Relaxed structures from a DFT study of the etch step (*N)2(*NH)Si(OH) + HF(g) + H2O(g) → (*N)2SiF(OH)···*NH2 + H2O(g) (HF adding across the Si-N back bond (to *NH), with H2O as the proton's relay) on β-Si3N4(0001) with 6.0 NH2 and 6.0 NH per nm²

They can include metastable forms, forms that only their symmetry keeps from distorting, and reference structures, such as a clean host or a free molecule. Many lattices were held, and may come from another functional. Learned potentials proposed many of the starting structures, and made any amorphous part.

A slab (1 F, 45 H, 68 N, 1 O and 45 Si atoms), relaxed in r2SCAN+rVV10 with the first 60 atoms held:
160
Lattice="13.1581 0 0 -6.5791 11.3953 0 0 0 25" pbc="T T F"
H 10.907 0.976 6
H 6.859 1.361 6
H 1.971 1.461 6
H 4.328 4.775 6
H 0.28 5.159 6
H 8.55 5.26 6
H -2.251 8.573 6
H 6.859 8.958 6
H 1.971 9.058 6
H 4.546 1.866 6.36
H -0.657 2.727 6.36
H 9.269 3.005 6.359
H -2.033 5.664 6.36
H 5.922 6.525 6.36
H 2.689 6.803 6.359
H 4.546 9.463 6.36
H -0.657 10.323 6.36
H -3.89 10.602 6.359
N 8.772 0 7.197
Si 10.487 0.212 7.197
Si 7.731 1.379 7.197
Si 1.52 2.207 7.197
N -0.203 2.392 7.197
N 4.609 2.426 7.197
N 8.752 2.779 7.197
N 2.193 3.798 7.197
Si 3.908 4.011 7.197
Si 1.152 5.177 7.197
Si 8.099 6.006 7.197
N -1.97 6.225 7.197
N 6.376 6.191 7.197
N 2.173 6.577 7.197
N -4.386 7.597 7.197
Si -2.672 7.809 7.197
Si 7.731 8.975 7.197
Si 1.52 9.804 7.197
N -0.203 9.989 7.197
N 4.609 10.023 7.197
N -4.406 10.375 7.197
N 4.386 0 8.649
N 10.985 1.02 8.649
N 1.97 1.372 8.649
N 6.783 1.406 8.649
Si 5.059 1.591 8.649
Si -1.152 2.42 8.649
Si 9.251 3.586 8.649
N -2.193 3.799 8.649
N 4.406 4.818 8.649
N 0.203 5.205 8.649
N 8.549 5.171 8.649
Si -1.52 5.389 8.649
Si 5.427 6.218 8.649
Si 2.672 7.384 8.649
N 4.386 7.597 8.649
N -2.173 8.617 8.649
N 1.97 8.969 8.649
N 6.782 9.003 8.649
Si 5.059 9.188 8.649
Si -1.152 10.017 8.649
Si -3.908 11.183 8.649
Si 10.489 0.191 10.093
Si 7.735 1.38 10.098
N -0.218 2.397 10.089
N 4.623 2.414 10.091
N 8.764 2.782 10.095
N 2.197 3.783 10.122
Si 3.91 3.995 10.097
Si 1.169 5.169 10.095
Si 8.085 6.013 10.099
N -1.96 6.214 10.092
N 6.363 6.195 10.093
N 2.178 6.585 10.091
N -4.387 7.602 10.133
Si -2.665 7.8 10.099
Si 7.742 8.999 10.102
Si 1.5 9.8 10.1
N -0.222 9.989 10.095
N 4.621 10.009 10.097
N -4.4 10.4 10.099
N 2.195 11.389 10.124
Si 1.517 2.182 10.162
N 6.799 1.4 11.548
Si -1.196 2.407 11.49
Si 9.243 3.605 11.544
N 4.406 4.811 11.539
N 0.225 5.181 11.548
Si -1.487 5.386 11.541
Si 5.411 6.204 11.549
N 4.376 0.012 11.643
N 10.988 0.991 11.561
Si 5.078 1.596 11.556
N -2.194 3.802 11.626
N 8.534 5.177 11.553
Si 2.664 7.394 11.551
N 4.383 7.596 11.644
N -2.164 8.593 11.554
N 1.944 8.967 11.552
N 6.795 9.019 11.561
Si 5.076 9.177 11.556
Si -1.179 10.015 11.551
Si -3.936 11.24 11.566
N 1.876 1.378 11.651
N 4.627 2.481 12.94
N 8.758 2.712 12.918
N -2.008 6.241 12.921
N 6.417 6.208 12.93
N 2.168 6.532 12.937
N -0.177 10.013 12.938
N 4.55 10.032 12.948
N -4.348 10.26 12.933
Si 10.44 0.194 13.006
Si 7.712 1.363 13.018
N -0.24 2.41 12.978
Si 3.905 4.025 13.002
Si 1.167 5.154 13.015
Si 8.106 5.999 13.014
Si -2.673 7.804 13.009
Si 7.729 8.933 13.016
Si 1.514 9.794 13.011
N 2.208 3.792 13.141
N 8.783 7.574 13.184
N 2.169 11.387 13.151
Si 1.564 2.209 13.387
H -0.45 3.295 13.477
H -3.515 10.064 13.5
H -0.755 1.748 13.623
H 4.153 1.839 13.585
H -2.315 5.603 13.649
H 2.931 6.47 13.615
H 6.073 6.866 13.63
H 4.084 9.39 13.594
H -0.507 10.701 13.615
H 9.152 3.1 13.766
H 2.355 0.216 13.931
O 2.556 1.143 14.186
N 11.104 0.955 14.424
N 6.755 1.315 14.441
N 4.3 4.948 14.413
N 0.129 5.067 14.378
N -2.238 8.705 14.412
N 6.72 8.866 14.414
N 2.096 8.981 14.418
N 8.599 5.14 14.451
H 6.005 9.577 14.485
H 6.016 1.988 14.584
H 5.274 5.135 14.605
H -0.449 5.852 14.632
H 1.81 8.023 14.566
H -1.268 8.947 14.555
H 7.979 4.389 14.734
H 10.599 1.687 14.904
F 0.911 2.556 14.981
H 11.55 0.349 15.099
H 0.449 4.499 15.152
H 3.812 4.631 15.242
H 8.726 5.767 15.237
H 7.191 1.001 15.295
H -2.709 8.465 15.273
H 7.224 8.768 15.286
H 2.058 9.522 15.272

A slab (1 F, 45 H, 68 N, 1 O and 45 Si atoms), relaxed in r2SCAN+rVV10 with the first 60 atoms held:
160
Lattice="13.1581 0 0 -6.5791 11.3953 0 0 0 25" pbc="T T F"
H 10.907 0.976 6
H 6.859 1.361 6
H 1.971 1.461 6
H 4.328 4.775 6
H 0.28 5.159 6
H 8.55 5.26 6
H -2.251 8.573 6
H 6.859 8.958 6
H 1.971 9.058 6
H 4.546 1.866 6.36
H -0.657 2.727 6.36
H 9.269 3.005 6.359
H -2.033 5.664 6.36
H 5.922 6.525 6.36
H 2.689 6.803 6.359
H 4.546 9.463 6.36
H -0.657 10.323 6.36
H -3.89 10.602 6.359
N 8.772 0 7.197
Si 10.487 0.212 7.197
Si 7.731 1.379 7.197
Si 1.52 2.207 7.197
N -0.203 2.392 7.197
N 4.609 2.426 7.197
N 8.752 2.779 7.197
N 2.193 3.798 7.197
Si 3.908 4.011 7.197
Si 1.152 5.177 7.197
Si 8.099 6.006 7.197
N -1.97 6.225 7.197
N 6.376 6.191 7.197
N 2.173 6.577 7.197
N -4.386 7.597 7.197
Si -2.672 7.809 7.197
Si 7.731 8.975 7.197
Si 1.52 9.804 7.197
N -0.203 9.989 7.197
N 4.609 10.023 7.197
N -4.406 10.375 7.197
N 4.386 0 8.649
N 10.985 1.02 8.649
N 1.97 1.372 8.649
N 6.783 1.406 8.649
Si 5.059 1.591 8.649
Si -1.152 2.42 8.649
Si 9.251 3.586 8.649
N -2.193 3.799 8.649
N 4.406 4.818 8.649
N 0.203 5.205 8.649
N 8.549 5.171 8.649
Si -1.52 5.389 8.649
Si 5.427 6.218 8.649
Si 2.672 7.384 8.649
N 4.386 7.597 8.649
N -2.173 8.617 8.649
N 1.97 8.969 8.649
N 6.782 9.003 8.649
Si 5.059 9.188 8.649
Si -1.152 10.017 8.649
Si -3.908 11.183 8.649
Si 10.489 0.191 10.093
Si 7.736 1.381 10.098
N -0.218 2.397 10.089
N 4.623 2.415 10.091
N 8.764 2.782 10.095
N 2.196 3.783 10.122
Si 3.91 3.995 10.097
Si 1.169 5.17 10.094
Si 8.085 6.013 10.098
N -1.96 6.214 10.092
N 6.363 6.195 10.092
N 2.178 6.585 10.091
N -4.387 7.602 10.133
Si -2.665 7.8 10.099
Si 7.742 9 10.102
Si 1.5 9.8 10.1
N -0.222 9.99 10.095
N 4.621 10.009 10.097
N -4.4 10.4 10.099
N 2.195 11.389 10.125
Si 1.517 2.182 10.161
N 6.799 1.403 11.548
Si -1.196 2.406 11.49
Si 9.242 3.605 11.543
N 4.406 4.811 11.54
N 0.225 5.181 11.547
Si -1.488 5.385 11.541
Si 5.412 6.204 11.549
N 4.377 0.012 11.642
N 10.989 0.99 11.561
Si 5.078 1.597 11.556
N -2.195 3.801 11.626
N 8.534 5.176 11.552
Si 2.663 7.394 11.551
N 4.383 7.596 11.644
N -2.164 8.593 11.554
N 1.945 8.967 11.552
N 6.794 9.02 11.561
Si 5.076 9.176 11.555
Si -1.178 10.015 11.551
Si -3.935 11.24 11.566
N 1.877 1.377 11.65
N 4.627 2.481 12.94
N 8.757 2.713 12.918
N -2.011 6.239 12.921
N 6.418 6.208 12.93
N 2.167 6.531 12.937
N -0.176 10.014 12.937
N 4.55 10.029 12.947
N -4.347 10.26 12.933
Si 10.442 0.191 13.007
Si 7.712 1.362 13.018
N -0.24 2.411 12.977
Si 3.904 4.025 13.002
Si 1.166 5.153 13.015
Si 8.107 5.998 13.014
Si -2.672 7.803 13.008
Si 7.73 8.932 13.016
Si 1.515 9.794 13.012
N 2.207 3.792 13.143
N 8.783 7.574 13.183
N 2.17 11.387 13.153
Si 1.563 2.208 13.386
H -0.447 3.298 13.475
H -3.514 10.064 13.501
H -0.759 1.752 13.624
H 4.153 1.838 13.584
H -2.336 5.6 13.642
H 2.931 6.467 13.615
H 6.074 6.866 13.631
H 4.08 9.388 13.592
H -0.506 10.702 13.615
H 9.194 3.066 13.76
H 2.355 0.215 13.932
O 2.558 1.143 14.183
N 11.109 0.949 14.425
N 6.753 1.312 14.439
N 4.301 4.948 14.412
N 0.124 5.06 14.374
N 8.608 5.141 14.447
N -2.236 8.704 14.412
N 6.719 8.867 14.413
N 2.095 8.981 14.419
H 5.993 9.568 14.471
H 6.015 1.984 14.583
H 5.275 5.133 14.604
H -0.467 5.837 14.62
H 1.809 8.023 14.567
H -1.264 8.942 14.55
H 8.013 4.364 14.711
H 10.612 1.674 14.922
F 0.91 2.55 14.981
H 11.581 0.345 15.084
H 0.446 4.5 15.152
H 3.813 4.631 15.241
H 8.697 5.765 15.242
H 7.187 0.995 15.294
H -2.696 8.447 15.273
H 7.22 8.787 15.289
H 2.056 9.521 15.273
